Relaxed point defects in S5GaIn3Se (P3m1)

Each is one defect in a periodic cell, named by the atoms that it adds and removes. Nearby atoms may have rearranged, and its site needn't be the most stable one. Unless it was free, the lattice is the bulk crystal's, which may come from another functional.

In in place of one S atom (Ga7In22S34Se7, charge +3), loosely relaxed in r2SCAN+rVV10:
70
Lattice="7.6074 6.5882 0 9.5092 -3.2941 0 3.8037 0 -18.1294" pbc="T T T"
S 15.028 -0.063 -18.055
Ga 9.407 -1.098 -17.469
Ga 18.945 2.145 -17.473
Ga 11.32 2.14 -17.409
Ga 13.206 5.484 -17.369
Ga 7.491 2.161 -17.343
Ga 15.127 2.17 -17.268
Ga 13.119 -1.185 -17.058
S 9.542 -1.099 -15.231
S 11.525 2.116 -15.184
S 19.019 2.231 -15.24
S 7.56 2.245 -15.1
S 13.363 5.613 -15.132
S 15.248 2.18 -15.009
In 12.021 -1.845 -14.688
In 11.487 4.36 -13.773
In 9.568 1.192 -13.711
In 15.324 4.456 -13.57
In 17.283 1.17 -13.472
In 6 1.135 -13.26
In 13.549 1.344 -13.152
S 11.594 -0.14 -12.681
S 3.74 0.193 -12.689
S 9.69 3.331 -12.322
S 7.888 0.001 -12.203
S 13.345 3.563 -12.195
S 15.376 0.048 -12.123
S 17.093 3.299 -12.142
In 11.456 -2.183 -11.073
S 5.763 -1.072 -9.366
S 13.22 -1.166 -9.299
S 9.684 -1.147 -9.252
S 7.624 2.207 -9.329
S 11.421 2.206 -9.314
S 15.202 2.181 -9.296
S 9.546 5.601 -9.269
In 5.748 1.086 -8.081
In 9.523 1.14 -8.077
In 13.298 1.105 -8.054
In 7.594 4.385 -8.072
In 11.489 4.416 -8.129
In 15.229 4.384 -8.118
In 11.446 -2.21 -7.694
Se 7.785 -0.065 -6.254
Se 3.944 -0.03 -6.21
Se 5.71 3.263 -6.234
Se 9.543 3.355 -6.214
Se 11.529 0.049 -6.141
Se 13.364 3.314 -6.105
Se 17.129 3.258 -6.136
In 7.64 2.235 -4.362
In 3.833 2.232 -4.256
In 9.483 5.498 -4.266
In 5.708 -1.126 -4.248
In 9.496 -1.072 -4.233
In 11.437 2.243 -4.245
In 15.183 2.224 -4.201
S 11.426 -2.171 -3.069
S 5.76 1.107 -3.113
S 9.505 1.15 -3.076
S 7.583 4.385 -3.05
S 7.608 -2.166 -2.99
S 13.302 1.108 -2.988
S 11.379 4.436 -3.02
S 3.687 -0.007 -0.156
S 7.538 -0.041 -0.163
S 17.043 3.27 -0.155
S 5.593 3.223 -0.141
S 13.188 3.239 -0.14
S 9.451 3.265 -0.078

In in place of one S atom (Ga7In22S34Se7, charge -1), relaxed in r2SCAN+rVV10:
70
Lattice="7.6074 6.5882 0 9.5092 -3.2941 0 3.8037 0 -18.1294" pbc="T T T"
Ga 15.195 2.169 -17.27
Ga 18.991 2.253 -17.264
Ga 13.275 5.445 -17.261
Ga 9.47 -1.114 -17.243
Ga 13.323 -1.143 -17.244
Ga 7.564 2.184 -17.234
Ga 11.407 2.179 -17.237
S 15.201 2.174 -15.064
S 19.003 2.202 -15.056
S 9.494 -1.115 -15.046
S 13.321 -1.119 -15.034
S 7.589 2.174 -15.038
S 11.399 2.177 -15.042
S 13.293 5.473 -15.049
In 11.403 -2.222 -13.416
In 5.682 1.081 -13.389
In 9.492 1.076 -13.416
In 13.302 1.076 -13.423
In 17.098 1.088 -13.43
In 11.401 4.382 -13.426
In 15.19 4.371 -13.432
S 3.784 -0.026 -12.159
S 7.592 -0.023 -12.177
S 11.395 -0.019 -12.184
S 15.203 -0.004 -12.168
S 9.491 3.283 -12.194
S 13.292 3.274 -12.184
S 17.092 3.282 -12.189
S 13.265 -1.163 -9.309
S 5.674 -1.119 -9.313
S 9.492 -1.121 -9.302
S 7.556 2.174 -9.304
S 11.391 2.174 -9.288
S 15.209 2.24 -9.335
S 9.46 5.456 -9.317
In 13.334 1.061 -8.155
In 11.365 -2.235 -8.07
In 9.467 1.094 -8.099
In 7.567 4.386 -8.097
In 11.387 4.39 -8.087
In 5.672 1.073 -8.047
In 15.186 4.407 -8.049
Se 3.812 -0.01 -6.181
Se 7.629 -0.034 -6.186
Se 5.654 3.388 -6.237
Se 11.352 0.047 -6.131
Se 13.328 3.241 -6.126
Se 9.519 3.318 -6.134
Se 17.171 3.313 -6.073
In 5.741 -1.209 -4.532
In 3.767 2.282 -4.54
In 7.622 2.25 -4.416
In 9.59 -1.058 -4.246
In 11.425 2.216 -4.237
In 15.267 2.224 -4.222
In 9.524 5.516 -4.249
S 7.621 -2.075 -3.002
S 13.372 1.048 -2.988
S 2.057 1.137 -2.989
S 9.516 1.136 -2.952
S 11.491 4.475 -3.005
S 7.643 4.417 -2.925
In 5.798 1.208 -2.175
S 11.412 -0.027 -0.059
S 9.489 3.243 -0.059
S 13.274 3.309 -0.062
S 7.611 6.578 -0.061
S 3.784 -0.012 -0.046
S 7.59 -0.025 -0.021
S 5.687 3.298 -0.004

In in place of one S atom (Ga7In22S34Se7, charge +2, atomic moments summing to 0.6 μB), loosely relaxed in r2SCAN+rVV10:
70
Lattice="7.6074 6.5882 0 9.5092 -3.2941 0 3.8037 0 -18.1294" pbc="T T T"
S 7.585 -0.051 -17.96
Ga 13.289 -1.174 -17.213
Ga 11.352 2.12 -17.196
Ga 15.143 2.15 -17.198
Ga 18.953 2.154 -17.226
Ga 13.14 5.36 -17.197
Ga 9.535 -1.22 -17.133
Ga 7.535 2.233 -17.127
S 9.475 -1.165 -14.955
S 13.264 -1.168 -15.018
S 7.567 2.134 -14.953
S 11.356 2.123 -15.002
S 15.175 2.138 -15.001
S 9.462 5.412 -15.03
S 13.285 5.434 -15.016
In 11.371 -2.267 -13.384
In 5.658 1.046 -13.371
In 13.276 1.037 -13.407
In 17.072 1.032 -13.371
In 11.375 4.33 -13.419
In 15.183 4.321 -13.36
In 9.485 1.039 -13.331
S 3.764 -0.07 -12.154
S 7.563 -0.058 -12.133
S 11.397 -0.068 -12.128
S 15.159 -0.052 -12.128
S 13.269 3.236 -12.149
S 17.085 3.224 -12.123
S 9.482 3.255 -12.134
S 11.391 2.194 -9.461
S 9.5 -1.154 -9.328
S 13.316 -1.169 -9.311
S 5.77 -1.065 -9.349
S 15.257 2.14 -9.315
S 7.564 2.228 -9.326
S 9.531 5.51 -9.325
In 9.493 1.089 -8.299
In 13.271 1.073 -8.285
In 11.479 4.372 -8.27
In 11.41 -2.209 -8.081
In 5.728 1.088 -8.074
In 15.22 4.334 -8.14
In 7.676 4.397 -8.089
Se 11.421 0.266 -6.251
Se 13.426 3.346 -6.263
Se 9.692 3.507 -6.188
Se 3.941 0.184 -6.1
Se 7.687 0.226 -6.121
Se 5.853 3.431 -6.062
Se 17.244 3.479 -6.098
In 13.227 -0.824 -4.658
In 5.84 -1.173 -4.617
In 7.876 2.432 -4.529
In 9.564 -0.986 -4.29
In 11.468 2.294 -4.261
In 9.571 5.591 -4.313
In 15.314 2.268 -4.226
S 13.37 1.139 -3.053
S 2.114 1.225 -3.055
S 7.647 -2.054 -3.047
S 9.512 1.22 -3.032
S 7.708 4.434 -2.994
S 11.546 4.571 -3.05
In 4.846 0.626 -2.203
S 17.053 3.229 -0.059
S 7.549 -0.075 -0.006
S 11.366 -0.049 -0.013
S 5.639 3.208 -0.015
S 9.437 3.214 -0.034
S 13.25 3.234 -0.022

Ga in place of one Se atom (Ga8In21S35Se6, charge +1), loosely relaxed in r2SCAN+rVV10:
70
Lattice="7.6074 6.5882 0 9.5092 -3.2941 0 3.8037 0 -18.1294" pbc="T T T"
Ga 9.43 -1.085 -17.25
Ga 13.238 -1.09 -17.269
Ga 18.953 2.208 -17.254
Ga 13.234 5.503 -17.269
Ga 7.525 2.224 -17.238
Ga 11.318 2.192 -17.246
Ga 15.135 2.202 -17.245
S 9.479 -1.055 -15.057
S 13.29 -1.058 -15.068
S 18.99 2.229 -15.054
S 13.278 5.524 -15.067
S 11.385 2.223 -15.043
S 15.178 2.228 -15.044
S 7.586 2.254 -15.042
In 11.402 -2.138 -13.477
In 5.713 1.151 -13.473
In 11.395 4.453 -13.474
In 15.193 4.46 -13.469
In 13.31 1.14 -13.431
In 9.535 1.161 -13.439
In 17.099 1.151 -13.424
S 11.425 0.036 -12.185
S 15.205 0.032 -12.18
S 3.806 0.072 -12.229
S 7.634 0.081 -12.224
S 9.513 3.368 -12.19
S 13.294 3.358 -12.193
S 17.093 3.379 -12.228
S 5.856 -0.855 -9.706
S 15.31 2.234 -9.615
S 9.46 5.75 -9.639
S 11.345 2.182 -9.392
S 9.559 -0.937 -9.31
S 7.819 2.371 -9.254
S 13.388 -1.114 -9.111
In 11.448 4.617 -8.801
In 15.18 4.452 -8.464
In 13.393 1.259 -8.362
In 7.687 4.621 -8.283
In 5.957 1.159 -8.199
In 11.343 -2.133 -8.082
In 9.575 1.173 -7.879
Se 13.798 3.138 -6.452
Ga 11.907 4.892 -6.268
Se 7.586 0.072 -6.247
Se 17.586 2.969 -6.197
Se 11.406 -0.195 -6.07
Se 5.741 3.148 -6.017
Se 9.962 3.211 -5.758
In 9.532 -1.117 -4.336
In 15.177 2.144 -4.33
In 7.482 2.095 -4.225
In 3.8 2.293 -4.173
In 5.468 -1.079 -3.986
In 9.421 5.317 -3.913
In 11.193 2.194 -3.662
S 7.59 -2.207 -3.184
S 1.896 1.058 -3.033
S 5.588 1.112 -2.854
S 13.288 1.165 -2.934
S 7.427 4.308 -2.907
S 9.259 0.933 -2.842
S 11.307 4.407 -2.514
S 11.338 0.012 -0.056
S 17.046 3.299 -0.065
S 3.724 0.027 -0.015
S 7.521 -0.008 -0.039
S 5.626 3.299 -0.026
S 9.413 3.28 -0.023
S 13.247 3.297 -0.025

Ga in place of one Se atom (Ga8In21S35Se6, charge +3), loosely relaxed in r2SCAN+rVV10:
70
Lattice="7.6074 6.5882 0 9.5092 -3.2941 0 3.8037 0 -18.1294" pbc="T T T"
S 15.144 0.029 -18.047
Ga 11.332 2.196 -17.308
Ga 18.915 2.222 -17.316
Ga 13.248 5.536 -17.303
Ga 9.427 -1.069 -17.243
Ga 13.229 -1.097 -17.207
Ga 7.543 2.226 -17.164
Ga 15.118 2.241 -17.185
S 11.372 2.12 -15.087
S 18.885 2.241 -15.097
S 13.352 5.574 -15.085
S 9.461 -1.053 -15.021
S 13.296 -1.137 -14.977
S 15.119 2.251 -14.955
S 7.621 2.244 -14.931
In 11.385 4.418 -13.928
In 11.347 -2.164 -13.471
In 5.74 1.147 -13.377
In 13.278 1.061 -13.403
In 17.028 1.163 -13.38
In 15.242 4.456 -13.395
In 9.508 1.08 -13.348
S 13.201 3.399 -12.257
S 3.783 -0.101 -12.236
S 9.61 3.425 -12.249
S 7.586 0.029 -12.081
S 11.411 -0.021 -12.138
S 15.178 0.033 -12.089
S 17.129 3.34 -12.131
In 11.427 4.441 -10.6
S 11.503 2.144 -9.475
S 15.595 2.316 -9.379
S 7.823 2.382 -9.378
S 13.404 -1.073 -9.178
S 9.56 -1 -9.206
S 5.543 -1.149 -8.833
S 9.914 5.482 -8.706
In 13.543 1.304 -8.451
In 5.979 1.276 -8.176
In 9.635 1.263 -8.072
In 11.425 -1.997 -7.954
In 15.31 4.402 -7.972
In 7.695 4.411 -7.862
Ga 11.596 5.039 -6.944
Se 7.676 -0.021 -6.253
Se 13.683 2.915 -6.299
Se 5.931 3.1 -6.136
Se 9.944 3.147 -6.133
Se 17.54 3.092 -5.988
Se 11.532 -0.258 -5.887
In 5.487 -1.019 -4.656
In 9.482 -1.069 -4.208
In 7.482 2.168 -4.218
In 15.145 2.239 -4.201
In 11.267 2.25 -4.011
In 3.611 2.305 -3.877
In 9.322 5.531 -3.823
S 7.398 -2.054 -3.233
S 5.534 1.002 -3.112
S 11.399 4.527 -3.005
S 9.333 1.118 -2.929
S 13.228 1.256 -2.854
S 7.389 4.341 -2.876
S 11.23 -2.133 -2.693
S 7.54 -0.018 -0.029
S 3.746 0.058 -0.015
S 5.606 3.289 -0.025
S 9.439 3.319 -0.029
S 13.193 3.325 -0.018
S 17.022 3.315 -0.037

Ga in place of one Se atom (Ga8In21S35Se6, charge +5), relaxed in r2SCAN+rVV10:
70
Lattice="7.6074 6.5882 0 9.5092 -3.2941 0 3.8037 0 -18.1294" pbc="T T T"
S 13.281 -3.286 -18.081
S 7.55 0.043 -18.083
S 11.415 0.072 -18.098
S 15.236 0.06 -18.109
S 9.528 3.297 -18.092
S 13.281 3.33 -17.984
Ga 9.494 -1.069 -17.373
Ga 13.328 -1.056 -17.279
Ga 15.215 2.24 -17.155
Ga 18.997 2.198 -17.215
Ga 7.61 2.255 -17.209
Ga 11.382 2.234 -17.095
Ga 13.276 5.542 -17.145
S 9.44 -1.213 -15.148
S 13.407 -0.975 -15.061
S 7.696 2.301 -14.952
S 9.532 5.388 -14.959
S 15.196 2.278 -14.915
S 13.253 5.587 -14.9
S 11.369 2.236 -14.804
In 11.491 -2.166 -13.877
In 9.499 0.85 -13.682
In 5.802 1.239 -13.454
In 17.062 1.209 -13.362
In 15.116 4.497 -13.35
In 13.363 1.152 -13.305
In 11.455 4.486 -13.239
S 17.209 3.487 -12.264
S 11.413 -0.101 -12.209
S 3.774 0.232 -12.166
S 15.254 0.043 -12.073
S 7.673 0.136 -12.144
S 13.324 3.342 -12.02
S 9.512 3.691 -11.635
In 11.393 -2.256 -10.55
S 9.559 4.939 -9.966
S 15.428 1.985 -9.451
S 5.662 -1.172 -9.425
S 11.674 1.826 -9.44
S 9.475 -1.201 -9.263
S 7.67 2.098 -9.316
S 13.078 -1.478 -8.558
In 11.515 4.06 -8.373
In 15.19 4.177 -8.342
In 9.641 1.059 -8.209
In 5.881 0.935 -8.138
In 13.575 1.095 -8.016
In 7.716 4.292 -7.987
Se 9.794 3.422 -6.484
Ga 12.269 -1.849 -6.39
Se 17.866 3.325 -6.404
Se 13.627 3.401 -6.322
Se 5.802 3.465 -6.169
Se 7.212 0.14 -6.011
Se 10.827 0.16 -5.983
In 15.096 2.105 -4.306
In 11.332 2.108 -4.184
In 9.336 5.5 -4.225
In 5.817 -1.097 -4.142
In 7.452 2.066 -4.086
In 3.813 1.978 -4.04
In 9.626 -1.048 -3.852
S 11.376 4.426 -3.267
S 7.516 4.334 -3.058
S 7.67 -2.313 -3.023
S 13.246 1.012 -3.037
S 9.43 1.213 -2.814
S 1.893 0.971 -2.737
S 5.658 0.999 -2.73
S 13.299 3.276 -0.015

Ga in place of one Se atom (Ga8In21S35Se6, charge -1), relaxed in r2SCAN+rVV10:
70
Lattice="7.6074 6.5882 0 9.5092 -3.2941 0 3.8037 0 -18.1294" pbc="T T T"
Ga 9.498 -1.08 -17.317
Ga 13.294 -1.075 -17.313
Ga 7.581 2.214 -17.307
Ga 11.393 2.202 -17.306
Ga 15.197 2.23 -17.291
Ga 19.001 2.207 -17.292
Ga 13.286 5.5 -17.318
S 9.511 -1.107 -15.11
S 13.307 -1.107 -15.107
S 7.603 2.192 -15.1
S 11.41 2.179 -15.1
S 15.212 2.196 -15.086
S 9.509 5.474 -15.086
S 13.309 5.483 -15.111
In 11.414 -2.218 -13.476
In 5.718 1.088 -13.485
In 9.516 1.065 -13.485
In 13.314 1.08 -13.472
In 17.121 1.082 -13.457
In 11.42 4.381 -13.489
In 15.211 4.376 -13.481
S 3.823 -0.005 -12.233
S 7.612 -0.019 -12.229
S 11.419 -0.027 -12.23
S 15.216 -0.013 -12.224
S 9.53 3.265 -12.246
S 13.309 3.283 -12.225
S 17.11 3.29 -12.231
S 9.48 5.458 -9.583
S 7.72 2.174 -9.453
S 5.804 -1.134 -9.289
S 11.486 2.015 -9.328
S 9.668 -1.191 -9.157
S 13.42 -1.098 -9.203
S 15.247 2.181 -9.223
In 11.38 4.315 -8.426
In 5.885 1.119 -8.187
In 7.699 4.345 -8.2
In 9.535 1.069 -8.059
In 11.592 -2.403 -8.043
In 13.381 1.084 -7.915
In 15.297 4.372 -7.944
Se 9.553 3.489 -6.337
Se 7.584 0.14 -6.247
Se 13.218 3.177 -6.161
Se 5.73 3.206 -6.069
Se 17.002 3.363 -6.072
Ga 3.25 -0.547 -6.042
Se 11.478 -0.071 -5.924
In 5.501 -1.034 -4.388
In 7.553 2.266 -4.291
In 15.238 2.299 -4.312
In 9.532 -1.088 -4.232
In 11.454 2.236 -4.226
In 3.779 2.387 -4.003
In 9.572 5.606 -3.787
S 7.514 -2.044 -3.117
S 9.463 1.184 -3.08
S 5.665 1.128 -2.989
S 13.391 1.277 -2.877
S 7.558 4.436 -2.939
S 11.483 4.319 -2.769
S 11.374 -1.993 -2.723
S 3.784 0.012 -0.088
S 7.595 0.013 -0.112
S 11.393 0.043 -0.075
S 5.689 3.299 -0.079
S 9.488 3.299 -0.093
S 13.312 3.305 -0.069
S 17.09 3.307 -0.092

Ga in place of one Se atom (Ga8In21S35Se6, charge -3), loosely relaxed in r2SCAN+rVV10:
70
Lattice="7.6074 6.5882 0 9.5092 -3.2941 0 3.8037 0 -18.1294" pbc="T T T"
Ga 9.495 -1.094 -17.385
Ga 13.303 -1.099 -17.37
Ga 7.592 2.206 -17.379
Ga 11.397 2.185 -17.381
Ga 15.2 2.21 -17.372
Ga 19.002 2.196 -17.359
Ga 13.292 5.497 -17.384
S 9.506 -1.106 -15.163
S 7.604 2.197 -15.16
S 11.403 2.187 -15.16
S 15.209 2.194 -15.155
S 13.302 5.484 -15.165
S 13.314 -1.108 -15.148
S 19.017 2.192 -15.136
In 11.402 -2.206 -13.506
In 5.699 1.088 -13.52
In 9.503 1.086 -13.527
In 13.303 1.086 -13.521
In 17.11 1.093 -13.511
In 11.4 4.382 -13.514
In 15.203 4.382 -13.531
S 3.799 -0.005 -12.263
S 7.6 -0.011 -12.278
S 11.4 -0.007 -12.27
S 15.209 -0.007 -12.274
S 9.498 3.282 -12.27
S 13.302 3.285 -12.279
S 17.1 3.294 -12.264
S 5.729 -1.173 -9.286
S 13.308 -1.047 -9.309
S 9.573 -1.15 -9.153
S 7.562 2.104 -9.171
S 11.378 2.159 -9.215
S 15.194 2.194 -9.192
S 9.464 5.428 -9.244
In 5.589 1.004 -7.981
In 7.579 4.335 -7.959
In 11.398 4.37 -8.012
In 11.52 -2.253 -7.936
In 9.499 1.059 -7.917
In 13.3 1.073 -7.944
In 15.218 4.387 -7.947
Se 11.438 0.155 -6.059
Se 9.483 3.303 -6.094
Se 5.807 3.399 -6.086
Se 13.237 3.39 -6.115
Se 16.998 3.384 -6.063
Se 7.688 0.03 -6.027
Ga 3.799 0.167 -6.018
In 11.434 2.242 -4.256
In 9.519 -1.055 -4.237
In 5.606 -0.997 -4.188
In 3.85 2.18 -4.189
In 7.614 2.244 -4.221
In 15.302 2.248 -4.238
In 9.663 5.566 -4.247
S 7.57 -2.144 -2.978
S 13.38 1.132 -3
S 7.708 4.466 -2.97
S 11.375 -2.119 -2.859
S 9.537 1.153 -2.949
S 5.803 1.161 -2.8
S 11.439 4.34 -2.82
S 3.788 0.01 -0.154
S 7.613 -0.013 -0.154
S 17.104 3.293 -0.151
S 11.406 0.017 -0.146
S 5.702 3.296 -0.148
S 9.497 3.293 -0.147
S 13.306 3.292 -0.144

Ga in place of one Se atom (Ga8In21S35Se6, charge +6, atomic moments summing to 0.6 μB), loosely relaxed in r2SCAN+rVV10:
70
Lattice="7.6074 6.5882 0 9.5092 -3.2941 0 3.8037 0 -18.1294" pbc="T T T"
S 13.29 -3.277 -18.092
S 7.546 0.05 -18.089
S 11.407 0.075 -18.109
S 15.232 0.064 -18.103
S 9.522 3.294 -18.084
S 13.277 3.336 -17.982
Ga 9.489 -1.066 -17.385
Ga 13.319 -1.049 -17.278
Ga 15.21 2.245 -17.16
Ga 18.999 2.204 -17.231
Ga 7.602 2.255 -17.202
Ga 11.378 2.232 -17.101
Ga 13.276 5.549 -17.145
S 9.417 -1.215 -15.16
S 13.393 -0.966 -15.058
S 9.505 5.389 -14.968
S 7.655 2.3 -14.94
S 15.187 2.283 -14.917
S 13.227 5.609 -14.901
S 11.349 2.235 -14.81
In 11.47 -2.163 -13.915
In 9.453 0.858 -13.72
In 5.769 1.238 -13.405
In 17.035 1.202 -13.362
In 15.073 4.499 -13.386
In 13.346 1.169 -13.33
In 11.425 4.49 -13.268
S 17.16 3.494 -12.264
S 11.375 -0.079 -12.23
S 3.728 0.23 -12.162
S 7.669 0.112 -12.14
S 15.215 0.062 -12.062
S 13.289 3.354 -12.027
S 9.479 3.676 -11.651
In 11.3 -2.155 -10.65
S 9.524 4.957 -10.014
S 11.694 1.794 -9.504
S 5.656 -1.133 -9.417
S 7.606 2.037 -9.415
S 15.396 1.957 -9.42
S 9.729 -1.369 -8.781
S 13.083 -1.515 -8.582
In 11.464 4.054 -8.507
In 15.148 4.189 -8.413
In 9.62 1.1 -8.308
In 5.894 0.949 -8.05
In 7.726 4.211 -8.088
In 13.524 1.087 -7.976
Ga 12 -1.819 -6.578
Se 9.777 3.339 -6.589
Se 13.671 3.388 -6.302
Se 17.867 3.178 -6.229
Se 5.698 3.344 -6.156
Se 7.352 0.137 -6.014
Se 10.929 0.264 -5.929
In 15.153 2.146 -4.345
In 5.897 -1.114 -4.193
In 3.887 2.14 -4.095
In 7.527 2.062 -4.077
In 11.4 2.09 -3.972
In 9.411 5.511 -4.039
In 9.651 -1.053 -3.882
S 11.463 4.434 -3.227
S 7.719 -2.303 -3.001
S 7.518 4.321 -3.047
S 13.375 1.068 -2.936
S 5.667 0.993 -2.823
S 2.011 1.082 -2.776
S 9.445 1.177 -2.755
S 13.295 3.278 -0.019

Ga in place of one Se atom (Ga8In21S35Se6, charge -2, atomic moments summing to 0.6 μB), loosely relaxed in r2SCAN+rVV10:
70
Lattice="7.6074 6.5882 0 9.5092 -3.2941 0 3.8037 0 -18.1294" pbc="T T T"
Ga 13.3 5.497 -17.358
Ga 9.501 -1.09 -17.347
Ga 13.31 -1.092 -17.34
Ga 7.606 2.208 -17.345
Ga 11.403 2.201 -17.35
Ga 15.204 2.208 -17.34
Ga 19.012 2.209 -17.333
S 9.499 -1.108 -15.136
S 13.309 -1.109 -15.127
S 7.601 2.193 -15.133
S 11.402 2.188 -15.137
S 15.204 2.19 -15.129
S 19.01 2.192 -15.12
S 13.301 5.482 -15.144
In 11.397 -2.209 -13.489
In 5.695 1.084 -13.499
In 9.497 1.083 -13.506
In 13.299 1.084 -13.5
In 17.105 1.091 -13.487
In 11.395 4.379 -13.502
In 15.196 4.378 -13.502
S 7.594 -0.014 -12.256
S 11.395 -0.01 -12.254
S 15.203 -0.01 -12.255
S 9.495 3.278 -12.253
S 13.293 3.283 -12.256
S 3.793 -0.012 -12.248
S 17.097 3.292 -12.242
S 13.3 -1.071 -9.352
S 5.725 -1.151 -9.293
S 9.445 5.386 -9.286
S 9.553 -1.142 -9.17
S 7.546 2.105 -9.184
S 11.374 2.113 -9.233
S 15.176 2.191 -9.224
In 11.394 4.339 -8.091
In 11.494 -2.286 -8.023
In 5.577 1.022 -7.994
In 13.3 1.035 -7.999
In 7.557 4.33 -7.992
In 15.206 4.375 -7.98
In 9.478 1.062 -7.935
Ga 3.777 0.166 -6.06
Se 9.485 3.27 -6.118
Se 5.775 3.44 -6.116
Se 16.988 3.394 -6.094
Se 13.193 3.481 -6.133
Se 7.683 0.044 -6.033
Se 11.496 0.057 -6.047
In 11.454 2.23 -4.274
In 15.317 2.256 -4.255
In 9.667 5.575 -4.272
In 9.518 -1.053 -4.244
In 5.663 -0.989 -4.169
In 7.652 2.255 -4.249
In 3.852 2.21 -4.132
S 7.596 -2.147 -2.974
S 9.557 1.151 -2.968
S 13.399 1.171 -2.996
S 7.723 4.469 -3.008
S 11.383 -2.121 -2.881
S 11.458 4.364 -2.876
S 5.821 1.191 -2.838
S 3.8 0.009 -0.133
S 7.611 -0.004 -0.126
S 11.412 0.011 -0.121
S 5.706 3.308 -0.125
S 9.502 3.295 -0.132
S 13.309 3.297 -0.118
S 17.107 3.3 -0.13

Ga in place of one S atom (Ga8In21S34Se7, charge +1), relaxed in r2SCAN+rVV10:
70
Lattice="7.6074 6.5882 0 9.5092 -3.2941 0 3.8037 0 -18.1294" pbc="T T T"
Ga 18.942 2.13 -17.587
Ga 13.069 -1.255 -17.36
Ga 9.365 -1.097 -17.363
Ga 11.311 2.144 -17.383
Ga 13.11 5.548 -17.395
Ga 7.473 2.176 -17.297
Ga 15.122 2.167 -17.316
S 19.045 2.266 -15.366
Ga 12.666 -2.25 -15.167
S 5.286 -0.57 -15.166
S 11.512 2.165 -15.153
S 9.557 -1.09 -15.146
S 7.542 2.233 -15.07
S 15.2 2.224 -15.073
In 9.598 1.174 -13.671
In 17.2 1.171 -13.591
In 15.473 4.436 -13.453
In 11.477 4.464 -13.539
In 13.383 1.295 -13.298
In 5.885 1.072 -13.002
In 11.713 -2.032 -12.783
S 9.58 3.371 -12.347
S 13.454 3.524 -12.261
S 7.905 0.015 -12.165
S 15.281 0.104 -12.205
S 17.274 3.276 -12.163
S 11.464 0.296 -12.077
S 4.045 -0.15 -11.854
S 7.638 2.184 -9.283
S 15.236 2.186 -9.263
S 5.783 -1.113 -9.173
S 9.564 -1.11 -9.235
S 13.337 -1.114 -9.244
S 11.461 2.209 -9.245
S 9.537 5.478 -9.237
In 9.541 1.108 -8.062
In 11.446 -2.214 -7.995
In 5.742 1.112 -8.026
In 13.341 1.086 -8.024
In 7.622 4.375 -8.044
In 11.437 4.388 -8.014
In 15.281 4.354 -8.001
Se 5.733 3.311 -6.155
Se 3.806 0.008 -6.12
Se 7.65 0.029 -6.117
Se 11.452 0.012 -6.107
Se 9.543 3.308 -6.135
Se 13.333 3.305 -6.082
Se 17.124 3.317 -6.112
In 5.717 -1.108 -4.262
In 3.808 2.205 -4.259
In 7.633 2.165 -4.284
In 9.521 -1.082 -4.236
In 11.427 2.204 -4.232
In 15.223 2.198 -4.245
In 9.529 5.495 -4.238
S 7.616 4.359 -3.052
S 7.611 -2.189 -3.005
S 11.414 -2.184 -3.005
S 5.702 1.098 -3.042
S 9.526 1.112 -2.984
S 13.329 1.099 -2.994
S 11.416 4.407 -2.997
S 17.01 3.165 -0.436
S 7.437 -0.01 -0.196
S 5.582 3.178 -0.162
S 13.166 3.274 -0.156
S 3.653 -0.002 -0.095
S 11.253 -0.046 -0.011
S 9.425 3.303 -0.04

Ga in place of one S atom (Ga8In21S34Se7, charge +3), relaxed in r2SCAN+rVV10:
70
Lattice="7.6074 6.5882 0 9.5092 -3.2941 0 3.8037 0 -18.1294" pbc="T T T"
Ga 9.488 -1.076 -17.341
Ga 13.304 -1.108 -17.298
Ga 7.616 2.223 -17.347
Ga 11.413 2.202 -17.335
Ga 19.037 2.219 -17.293
Ga 13.283 5.523 -17.292
Ga 15.218 2.213 -17.213
S 9.345 -1.007 -15.113
S 11.435 2.025 -15.107
S 7.766 2.306 -15.12
S 13.32 -1.146 -15.038
S 15.218 2.206 -14.983
S 9.558 5.525 -15.037
S 13.255 5.52 -15.035
In 11.2 -2.063 -13.776
In 5.928 1.228 -13.781
In 11.418 4.152 -13.757
In 13.346 1.09 -13.354
In 17.113 1.137 -13.376
In 15.205 4.38 -13.359
In 9.512 1.103 -13.303
S 11.432 -0.104 -12.19
S 15.225 -0.109 -12.195
S 7.496 0.038 -12.196
S 9.583 3.377 -12.196
S 13.243 3.353 -12.179
S 17.222 3.351 -12.187
Ga 3.76 -0.126 -10.947
S 13.291 -1.233 -9.291
S 5.597 -1.106 -9.285
S 9.477 -1.138 -9.29
S 7.575 2.165 -9.299
S 11.403 2.151 -9.307
S 15.189 2.151 -9.338
S 9.575 5.485 -9.288
In 9.485 1.072 -8.1
In 13.287 1.063 -8.083
In 7.547 4.342 -8.07
In 15.207 4.327 -8.064
In 11.346 -2.213 -7.968
In 5.718 1.068 -7.968
In 11.386 4.289 -7.94
Se 7.589 -0.027 -6.167
Se 11.428 -0.021 -6.16
Se 17.127 3.239 -6.181
Se 5.7 3.292 -6.172
Se 9.504 3.267 -6.17
Se 13.353 3.3 -6.18
Se 3.782 -0.023 -6.113
In 5.699 -1.07 -4.256
In 9.512 -1.088 -4.268
In 3.774 2.208 -4.257
In 7.566 2.201 -4.259
In 11.389 2.214 -4.27
In 15.198 2.188 -4.238
In 9.514 5.517 -4.222
S 9.48 1.114 -3.052
S 7.604 -2.186 -3.05
S 11.388 -2.168 -2.998
S 5.674 1.124 -3.003
S 13.28 1.12 -3.023
S 7.607 4.399 -3.032
S 11.416 4.399 -3.021
S 9.501 -3.285 -0.089
S 3.766 0.016 -0.085
S 7.609 -0.013 -0.08
S 5.725 3.325 -0.089
S 11.392 0.025 -0.028
S 9.528 3.313 -0.022
S 13.311 3.287 -0.027
